Relaxed point defects in SnIrSe (P21/c)

Each is one defect in a periodic cell, named by the atoms that it adds and removes. Nearby atoms may have rearranged, and its site needn't be the most stable one. Unless it was free, the lattice is the bulk crystal's, which may come from another functional.

One Se vacancy (Ir24Se23Sn24), relaxed in r2SCAN+rVV10:
71
Lattice="1.3365 0 11.8598 8.9531 -6.3569 -5.9168 16.5697 0 -23.6935" pbc="T T T"
Ir 20.613 -6.319 -22.513
Se 19.947 -4.01 -21.825
Sn 22.913 -5.48 -21.421
Ir 19.361 -3.2 -19.557
Se 17.068 -2.32 -19.638
Se 18.674 -5.505 -18.856
Se 25.093 -5.529 -18.851
Ir 16.394 -0.002 -18.949
Sn 21.651 -4.061 -18.467
Sn 19.229 -2.282 -17.052
Se 15.793 -0.822 -16.668
Ir 18.078 -6.31 -16.581
Ir 24.487 -6.311 -16.586
Ir 15.118 -3.137 -15.973
Ir 21.519 -3.142 -15.953
Se 17.416 -3.998 -15.893
Sn 20.378 -5.476 -15.5
Sn 11.534 -0.919 -14.095
Sn 17.963 -0.884 -14.09
Se 20.938 -2.353 -13.691
Se 14.525 -2.34 -13.707
Ir 16.823 -3.215 -13.632
Ir 13.84 -0.035 -13.009
Se 16.155 -5.532 -12.931
Se 22.556 -5.534 -12.922
Sn 12.763 -4.079 -12.52
Sn 19.114 -4.069 -12.529
Sn 10.206 -2.294 -11.214
Sn 16.69 -2.283 -11.124
Ir 15.542 -6.311 -10.662
Se 13.233 -0.826 -10.742
Ir 12.569 -3.125 -10.052
Se 14.865 -4 -9.981
Ir 18.992 -3.131 -10.032
Sn 11.441 -5.468 -9.6
Sn 17.845 -5.468 -9.547
Sn 9.011 -0.896 -8.172
Sn 15.419 -0.881 -8.171
Se 11.982 -2.34 -7.785
Ir 7.866 -3.226 -7.71
Ir 14.278 -3.221 -7.709
Ir 11.301 -0.039 -7.071
Ir 17.715 -6.283 -6.98
Se 13.621 -5.548 -7.019
Sn 10.178 -4.088 -6.694
Sn 16.557 -3.993 -6.621
Sn 7.724 -2.285 -5.156
Sn 14.107 -2.319 -5.181
Ir 13.015 -6.329 -4.754
Se 10.699 -0.851 -4.781
Se 4.304 -0.831 -4.816
Ir 10.019 -3.147 -4.303
Se 5.892 -4.009 -4.075
Se 12.326 -4.006 -4.044
Sn 15.287 -5.459 -3.651
Sn 8.888 -5.411 -3.692
Sn 6.557 -0.896 -2.223
Ir 5.34 -3.215 -1.79
Ir 11.882 -3.276 -1.721
Ir 2.369 -0.049 -1.18
Se 11.098 -5.493 -1.068
Sn 7.537 -4.118 -0.657
Sn 5.187 -2.289 0.721
Se 1.762 -0.822 1.103
Se 8.172 -0.832 1.117
Ir 10.465 -6.311 1.18
Ir 7.495 -3.148 1.796
Se 9.801 -4.009 1.891
Sn 3.929 -0.87 3.677
Se 6.914 -2.356 4.086
Ir 6.245 -0.049 4.767
